Relaxed structures: Ge0.875Sn0.125/Si0.0625Ge0.9375 on Si0.5Ge0.5(001)

Each layer is strained to the substrate's lattice, and an alloy is one quasirandom cell.

A superlattice of the two layers (Ge88Si3Sn5), relaxed in r2SCAN:
96
Lattice="7.8362 0 0 0 7.8362 0 0 0 34.9295" pbc="T T T"
Ge 7.826 3.951 0.725
Ge 3.93 3.916 0.764
Ge 3.927 7.832 0.796
Ge 7.834 7.796 0.761
Ge 1.944 3.948 2.151
Ge 5.896 3.932 2.213
Ge 1.947 7.801 2.209
Ge 5.896 7.812 2.232
Ge 1.875 1.985 3.538
Ge 5.969 1.958 3.631
Ge 1.975 5.842 3.667
Ge 5.869 5.867 3.71
Ge 0.053 1.982 5.109
Sn 3.875 1.975 5.118
Ge 0.025 5.851 5.108
Ge 3.9 5.84 5.171
Ge 0.105 7.825 6.502
Ge 0.03 3.927 6.6
Ge 3.792 7.757 6.629
Ge 3.905 3.973 6.728
Sn 5.906 0.051 8.044
Ge 5.923 3.899 8.065
Ge 1.928 3.951 8.148
Ge 1.908 7.793 8.135
Ge 1.88 1.954 9.535
Ge 5.978 2.058 9.608
Ge 1.936 5.873 9.663
Sn 5.872 5.812 9.758
Ge 0.03 1.982 11.118
Sn 3.909 1.979 11.122
Ge 0.104 5.863 11.224
Ge 3.794 5.86 11.249
Ge 0.023 0.01 12.59
Ge 0.046 3.914 12.633
Ge 3.873 3.973 12.748
Ge 3.896 7.782 12.704
Ge 5.913 3.954 14.083
Ge 1.922 7.835 14.113
Ge 5.914 7.802 14.065
Ge 1.921 3.926 14.165
Ge 1.875 1.949 15.535
Ge 5.961 1.951 15.464
Ge 1.933 5.893 15.594
Ge 5.903 5.888 15.582
Sn 3.936 1.948 17.036
Ge 7.819 1.949 17.021
Ge 3.918 5.89 17.021
Ge 7.835 5.891 17.055
Ge 0.018 0.007 18.503
Ge 7.83 3.914 18.465
Ge 3.925 4.011 18.543
Ge 3.896 7.744 18.581
Ge 1.94 3.936 19.932
Ge 5.897 3.942 19.946
Si 1.94 7.819 19.94
Ge 5.894 7.815 19.956
Ge 1.961 1.934 21.33
Ge 5.873 1.962 21.359
Ge 1.925 5.904 21.369
Ge 5.908 5.877 21.409
Ge 0.005 1.956 22.787
Ge 3.911 1.957 22.79
Ge 3.909 5.88 22.79
Ge 0.008 5.881 22.857
Ge 3.916 0 24.232
Ge 3.912 3.919 24.228
Ge 0.001 0.021 24.26
Ge 0.005 3.898 24.255
Ge 1.968 0.01 25.682
Ge 5.868 0.01 25.68
Ge 1.967 3.908 25.682
Ge 5.868 3.908 25.68
Ge 1.99 1.959 27.132
Ge 5.846 1.955 27.139
Ge 1.96 5.876 27.103
Ge 5.877 5.881 27.109
Ge 0.006 1.954 28.544
Si 3.913 1.954 28.542
Ge 0.006 5.88 28.545
Ge 3.914 5.88 28.544
Ge 3.917 3.885 29.942
Ge 0.031 0.001 29.993
Ge 3.888 0.032 29.962
Ge 0.003 3.915 29.974
Si 1.97 0.007 31.393
Ge 5.868 0.008 31.381
Ge 1.97 3.907 31.398
Ge 5.868 3.906 31.392
Ge 1.959 1.926 32.822
Ge 5.88 1.95 32.836
Ge 1.98 5.905 32.794
Ge 5.858 5.882 32.802
Ge 7.833 5.886 34.201
Ge 0.001 1.945 34.275
Ge 3.92 1.946 34.27
Ge 3.923 5.885 34.267
